Orthorhombic Rb2PdBrCl2I from first principles

Rb2PdBrCl2I was built from Rb2PdCl3I (Amm2; itself a constructed crystal) by replacing 33.3% of the Cl by Br in an ordered pattern.

How was it computed?
We optimised the atoms and lattice with plane-wave HSE06 in VASP, keeping the symmetry. For comparison we relaxed it with r2SCAN (VASP) and the machine-learned potential PET-MAD-S 1.6+D3(BJ).

Computing times, on virtual CPUs of a shared Intel Xeon server
Method | k-points | One run
HSE06 (VASP) | 3×2×2 | 8.3 min on 1 CPU
r2SCAN (VASP) | 6×4×4 | 3.5 min on 1 CPU
rMGGAC (VASP) | 6×4×4 | 5.4 min on 2 CPUs
LAK (VASP) | 6×4×4 | 3.9 min on 1 CPU
DD-RSH-CAM (VASP) | 3×2×2 | 3 min on 2 CPUs
PET-MAD-S 1.6+D3(BJ) | n/a | under 1 s on 1 CPU
One run is the wall time to compute the 7-atom cell from scratch, at fixed geometry with those k-points, plus any analysis of its bands, orbitals and charges, which differs between methods. One run of DD-RSH-CAM (VASP) leaves out the run for its permittivity. Semilocal runs correct the energies, forces and stresses of HSE06 (VASP) for a coarse k-mesh, and a single run's time leaves them out.

Spin-orbit coupling is left out of the properties listed below, though the crystal holds I. The formation energy's elemental references include the Br2 molecule and the I2 molecule. The HSE06 k-mesh is coarse, which can put its gap about 0.1 eV off.

Where are the atoms?
Orthorhombic, Amm2 (No. 38), with a = 4.579 Å, b = 11.535 Å, c = 9.895 Å
Br 2b (1/2, 0, 0.004)
Cl 4e (1/2, 0.2005, 0.255)
Rb 4d (0, 0.2359, 0.001)
Pd 2b (1/2, 0, 0.255)
I 2b (1/2, 0, 0.518)

What does the calculation predict?
Property | HSE06 | r2SCAN | PET-MAD-S 1.6+D3(BJ)
Band gap (eV) | 2.37 | 1.25 | n/a
Formation energy (eV/atom) | −1.424 | −1.491 | −1.550
Volume per atom (Å³) | 37.33 | 35.86 | 34.20
Bulk modulus (GPa) | 10 | 12 | 13
Harmonic-mean electron mass (m_e) | n/a | 0.751 | n/a
Shear modulus (GPa) | 6 | 7 | 9

In HSE06 the gap is direct; the valence edge is mainly I p and Pd d; the conduction edge is mainly Pd d. The hybrid DD-RSH-CAM in the program VASP disagrees on the band gap, giving 4.18 eV.

What is known of its stability?
At 0 K, PBEsol in the program GPAW finds no imaginary vibration at the zone centre.